Relaxed structures: Im-3m Na(110) on P6/mmm LaGa2(10-11)

4 cells of Na(110) on 2 of LaGa2(10-11), with [001] along [1-210]; the film is strained by +2.4% and −2.0% in the plane and −0.5% along its normal. The learned potential PET-MAD placed the film on the substrate, for up to three pairs of terminations. DFT then relaxed up to 6 Å on each side of the interface, with the rest of the substrate held and the rest of the film rigid, and the same atoms of each slab alone.

The interface (Ga20La10Na16), relaxed in r2SCAN+rVV10:
46
Lattice="4.2831 0 0 0 11.5969 0 0 0 38.4" pbc="T T F"
Ga 2.135 4.109 7.572
Ga 4.277 9.908 7.572
La 4.279 1.901 7.815
La 2.137 7.7 7.815
Ga 4.277 5.195 8.225
Ga 2.135 10.993 8.225
Ga 2.136 1.163 10.078
Ga 4.278 6.962 10.078
La 2.146 4.467 10.727
La 0.005 10.266 10.727
Ga 4.278 1.968 11.064
Ga 2.136 7.766 11.064
Ga 0 3.556 12.982
Ga 2.142 9.355 12.982
La 2.142 1.053 13.457
La 0 6.851 13.457
Ga 2.142 4.347 13.932
Ga 0 10.146 13.932
Ga 0 0.132 15.832
Ga 2.146 5.935 15.828
La 0.01 3.424 16.312
La 2.135 9.225 16.312
Ga 2.143 0.916 16.798
Ga 0.004 6.707 16.802
Ga 2.176 2.515 18.708
Ga 4.257 8.319 18.698
La 2.166 5.794 19.091
La 4.269 11.589 19.093
Ga 0.052 3.546 19.56
Ga 2.099 9.337 19.567
Na 2.578 2.369 21.741
Na 3.901 8.174 21.73
Na 0.542 4.967 22.347
Na 1.655 10.767 22.351
Na 1.01 2.031 25.001
Na 1.247 7.827 24.98
Na 3.131 4.922 25.263
Na 3.403 10.72 25.255
Na 3.271 2.043 28.157
Na 1.129 4.942 28.157
Na 3.271 7.841 28.157
Na 1.129 10.74 28.157
Na 1.129 2.047 31.096
Na 3.271 4.946 31.096
Na 1.129 7.845 31.096
Na 3.271 10.744 31.096

The strained slab of Im-3m Na(110) alone (Na16), relaxed in r2SCAN+rVV10:
16
Lattice="4.2831 0 0 0 11.5969 0 0 0 22.4" pbc="T T F"
Na 3.293 2.091 6.79
Na 1.151 4.99 6.79
Na 3.293 7.889 6.79
Na 1.151 10.789 6.79
Na 1.151 2.091 9.732
Na 3.293 4.99 9.732
Na 1.151 7.889 9.732
Na 3.293 10.789 9.732
Na 3.294 2.086 12.67
Na 1.152 4.985 12.67
Na 3.294 7.884 12.67
Na 1.152 10.783 12.67
Na 1.152 2.09 15.61
Na 3.294 4.989 15.61
Na 1.152 7.888 15.61
Na 3.294 10.787 15.61
